Relaxed point defects in Ta2W7 (P-1)

Each is one defect in a periodic cell, named by the atoms that it adds and removes. Nearby atoms may have rearranged, and its site needn't be the most stable one. Unless it was free, the lattice is the bulk crystal's, which may come from another functional.

Cu in place of one Ta atom (CuTa11W42), relaxed in r2SCAN:
54
Lattice="-6.2622 4.7493 5.2412 5.3069 -5.804 5.2502 4.803 11.0675 -5.2427" pbc="T T T"
Ta 3.342 11.435 -2.911
W 2.895 8.941 -1.74
W 5.295 7.718 -1.143
W 2.403 6.501 -0.554
W 7.702 6.502 -0.556
W 1.918 11.788 -0.559
W 0.002 0.004 0
W -0.474 5.261 0.02
W 4.802 5.255 -0.001
W 1.9 4.03 0.571
W 7.215 4.026 0.566
W 1.433 9.306 0.556
W -0.965 2.832 1.164
W 4.319 2.812 1.152
W -1.455 8.081 1.154
W 3.837 8.079 1.159
W -1.944 13.371 1.154
W 6.724 1.593 1.741
W 0.933 6.862 1.748
W 0.456 12.149 1.738
W 1.419 1.635 1.763
W 6.232 6.864 1.75
Ta 3.832 0.358 2.347
Ta -1.899 5.603 2.339
Ta 3.313 5.608 2.336
Ta -2.436 10.901 2.319
Ta 2.865 10.899 2.33
Ta 0.98 -0.876 2.923
Ta 6.282 -0.891 2.919
Cu 0.533 4.389 2.916
Ta 5.781 4.384 2.92
Ta 0.012 9.656 2.914
W 3.389 -2.13 3.51
W -2.372 3.15 3.503
W 2.889 3.141 3.506
W -2.879 8.41 3.479
W 2.416 8.405 3.502
W 5.795 -3.35 4.105
W 0.007 1.948 4.081
W 5.311 1.92 4.101
W -0.464 7.177 4.087
W 4.819 7.194 4.092
W 2.416 0.714 4.697
W -3.361 5.991 4.681
W 1.911 5.973 4.681
W -0.475 -0.53 5.25
W -0.952 4.74 5.228
W 4.326 4.742 5.247
W 1.936 -1.77 5.813
W -3.855 3.522 5.809
W 1.433 3.515 5.766
W -1.445 2.297 6.393
W 0.949 1.075 6.981
Ta 0.516 -1.41 8.165

Cu in place of one W atom (CuTa12W41), relaxed in r2SCAN:
54
Lattice="-6.2622 4.7493 5.2412 5.3069 -5.804 5.2502 4.803 11.0675 -5.2427" pbc="T T T"
Ta 3.35 11.421 -2.91
W 2.892 8.939 -1.738
W 5.297 7.731 -1.148
W 2.405 6.513 -0.561
W 7.705 6.504 -0.55
W 1.921 11.782 -0.556
W 0.002 -0.003 0.004
W 4.813 5.266 0.003
W 1.926 4.027 0.559
W 7.217 4.02 0.569
W 1.442 9.309 0.557
W -1.452 8.102 1.145
W -1.946 13.36 1.146
W -0.973 2.824 1.15
W 4.324 2.808 1.157
W 3.839 8.085 1.155
W 6.726 1.585 1.736
W 0.94 6.873 1.738
W 6.246 6.862 1.749
W 0.455 12.148 1.744
W 1.428 1.604 1.755
Ta -1.96 5.642 2.285
Ta 3.35 5.63 2.326
Ta -2.434 10.9 2.325
Ta 2.867 10.905 2.333
Ta 3.82 0.359 2.352
Ta 1 -0.867 2.938
Ta 6.275 -0.888 2.918
Ta 0.49 4.387 2.914
Ta 5.792 4.376 2.924
Ta 0.014 9.665 2.922
W 3.391 -2.123 3.517
W -2.398 3.149 3.496
W 2.909 3.131 3.506
W -2.882 8.416 3.495
W 2.417 8.414 3.503
W 5.793 -3.356 4.108
W 0.015 1.921 4.09
W 5.284 1.914 4.104
W -0.482 7.194 4.085
W 4.817 7.194 4.098
Cu 2.42 0.71 4.735
W -3.365 5.986 4.681
W 1.929 5.978 4.684
W 4.821 -0.534 5.244
W -0.965 4.745 5.229
W 4.333 4.735 5.247
W -0.456 -0.511 5.252
W 1.921 -1.776 5.798
W -3.855 3.514 5.813
W 1.452 3.466 5.793
W -1.45 2.297 6.395
W 0.942 1.077 6.99
Ta 0.508 -1.411 8.159
